Relaxed structures from a DFT study of these cases:
- In in place of one Ni atom in the top plane of the ferromagnetic Ni(111) surface
- In in place of one Ni atom 2.0 Å below the ferromagnetic Ni(111) surface
- In in place of one Ni atom 4.0 Å below the ferromagnetic Ni(111) surface

They can include metastable forms, forms that only their symmetry keeps from distorting, and reference structures, such as a clean host or a free molecule. Many lattices were held, and may come from another functional. Learned potentials proposed many of the starting structures, and made any amorphous part.

A slab (1 In and 53 Ni atoms, net moment 29.7 μB), relaxed in rev-vdW-DF2 with the first 18 atoms held:
54
Lattice="7.4071 0 0 -3.7035 6.4147 0 0 0 23.6" pbc="T T F"
Ni 0 1.425 5.5
Ni 2.469 1.425 5.5
Ni 4.938 1.425 5.5
Ni -1.234 3.564 5.5
Ni 1.234 3.564 5.5
Ni 3.703 3.564 5.5
Ni -2.469 5.702 5.5
Ni 0 5.702 5.5
Ni 2.469 5.702 5.5
Ni 1.234 0.713 7.516
Ni 3.704 0.713 7.516
Ni 6.172 0.713 7.516
Ni 0 2.851 7.516
Ni 2.469 2.851 7.516
Ni 4.938 2.851 7.516
Ni -1.234 4.989 7.516
Ni 1.234 4.989 7.516
Ni 3.704 4.989 7.516
Ni 0 0.002 9.53
Ni 2.469 0 9.528
Ni 4.937 0.002 9.53
Ni -1.235 2.139 9.536
Ni 1.233 2.137 9.53
Ni 3.705 2.137 9.53
Ni -2.467 4.276 9.53
Ni -0.002 4.276 9.53
Ni 2.469 4.276 9.532
Ni 2.469 1.426 11.542
Ni 1.233 3.563 11.539
Ni 3.705 3.563 11.539
Ni -2.469 5.702 11.542
Ni 0 5.702 11.542
Ni 2.469 5.704 11.539
Ni -0.001 1.427 11.556
Ni 4.939 1.427 11.556
Ni -1.234 3.563 11.556
Ni 2.469 2.855 13.544
Ni 1.237 4.988 13.544
Ni 3.7 4.988 13.544
Ni 1.232 0.715 13.56
Ni 3.706 0.715 13.56
Ni 6.172 0.724 13.58
Ni -0.009 2.846 13.58
Ni 4.947 2.846 13.58
Ni -1.234 4.987 13.56
Ni 1.271 2.137 15.549
Ni 3.666 2.137 15.549
Ni -2.486 4.311 15.548
Ni 0.015 4.311 15.549
Ni 2.468 4.277 15.539
Ni -3.683 6.385 15.548
Ni 1.213 6.385 15.549
Ni 2.469 0.001 15.555
In -1.235 2.139 16.254

A slab (1 In and 53 Ni atoms, net moment 29.6 μB), relaxed in rev-vdW-DF2 with the first 18 atoms held:
54
Lattice="7.4071 0 0 -3.7035 6.4147 0 0 0 23.6" pbc="T T F"
Ni 0 1.425 5.5
Ni 2.469 1.425 5.5
Ni 4.938 1.425 5.5
Ni -1.234 3.564 5.5
Ni 1.234 3.564 5.5
Ni 3.703 3.564 5.5
Ni -2.469 5.702 5.5
Ni 0 5.702 5.5
Ni 2.469 5.702 5.5
Ni 1.234 0.713 7.516
Ni 3.704 0.713 7.516
Ni 6.172 0.713 7.516
Ni 0 2.851 7.516
Ni 2.469 2.851 7.516
Ni 4.938 2.851 7.516
Ni -1.234 4.989 7.516
Ni 1.234 4.989 7.516
Ni 3.704 4.989 7.516
Ni -1.235 2.142 9.529
Ni 1.241 2.142 9.52
Ni 3.697 2.142 9.52
Ni -2.468 4.277 9.542
Ni -0.001 4.277 9.541
Ni 2.469 4.269 9.52
Ni -3.701 6.413 9.53
Ni -1.234 6.414 9.542
Ni 1.231 6.413 9.529
Ni 0.03 1.443 11.509
Ni 4.908 1.443 11.509
Ni 2.469 5.668 11.509
Ni 2.469 1.429 11.556
Ni -1.234 3.563 11.572
Ni 1.237 3.562 11.557
Ni 3.701 3.562 11.556
Ni -2.47 5.702 11.572
Ni 0.001 5.703 11.572
Ni 1.287 0.71 13.605
Ni 3.651 0.71 13.605
In 6.173 0.713 13.647
Ni 0.024 2.898 13.605
Ni 2.469 2.851 13.589
Ni 4.914 2.898 13.605
Ni 1.206 4.946 13.605
Ni 3.732 4.945 13.605
Ni -1.234 4.989 13.604
Ni 1.229 2.135 15.599
Ni 3.711 2.135 15.599
Ni -2.465 4.278 15.618
Ni -0.002 4.278 15.618
Ni 2.47 4.284 15.599
Ni -1.233 6.412 15.618
Ni -1.234 2.186 15.743
Ni -3.661 6.391 15.743
Ni 1.194 6.391 15.743

A slab (1 In and 53 Ni atoms, net moment 29.7 μB), relaxed in rev-vdW-DF2 with the first 18 atoms held:
54
Lattice="7.4071 0 0 -3.7035 6.4147 0 0 0 23.6" pbc="T T F"
Ni 0 1.425 5.5
Ni 2.469 1.425 5.5
Ni 4.938 1.425 5.5
Ni -1.234 3.564 5.5
Ni 1.234 3.564 5.5
Ni 3.703 3.564 5.5
Ni -2.469 5.702 5.5
Ni 0 5.702 5.5
Ni 2.469 5.702 5.5
Ni 1.234 0.713 7.516
Ni 3.704 0.713 7.516
Ni 6.172 0.713 7.516
Ni 0 2.851 7.516
Ni 2.469 2.851 7.516
Ni 4.938 2.851 7.516
Ni -1.234 4.989 7.516
Ni 1.234 4.989 7.516
Ni 3.704 4.989 7.516
Ni 1.234 2.141 9.544
Ni -1.203 2.157 9.494
Ni 3.671 2.157 9.494
Ni 0.002 4.275 9.544
Ni 2.466 4.275 9.544
Ni 1.234 6.378 9.494
Ni 0.001 0 9.557
Ni 2.468 0 9.557
Ni -2.469 4.277 9.557
Ni 0.055 1.424 11.594
Ni 2.412 1.424 11.594
In 4.937 1.426 11.611
Ni -1.209 3.614 11.594
Ni 1.234 3.564 11.582
Ni 3.676 3.614 11.594
Ni -2.469 5.702 11.602
Ni -0.031 5.655 11.594
Ni 2.498 5.655 11.594
Ni 1.234 0.705 13.648
Ni -0.002 2.851 13.62
Ni 2.47 2.851 13.62
Ni -1.243 4.994 13.648
Ni 1.233 4.991 13.62
Ni 3.71 4.994 13.648
Ni 3.666 0.692 13.722
Ni 6.208 0.692 13.722
Ni 4.937 2.893 13.722
Ni 1.234 2.14 15.624
Ni 0 4.277 15.623
Ni 2.467 4.276 15.624
Ni -1.229 2.143 15.665
Ni 3.695 2.143 15.666
Ni -2.47 4.294 15.686
Ni -3.691 6.407 15.686
Ni -1.25 6.407 15.686
Ni 1.233 6.407 15.666
